Relaxed crystal structures

Y3GaO (Pnma), relaxed in r2SCAN:
{"group": "Pnma", "cell": {"a": 6.756, "b": 9.693, "c": 6.434}, "sites": [["Y", "4c", 0.4903, 0.25, 0.0796], ["Y", "8d", 0.3088, 0.0333, 0.6865], ["Ga", "4c", 0.0713, 0.25, 0.9603], ["O", "4b", 0, 0, 0.5]]}
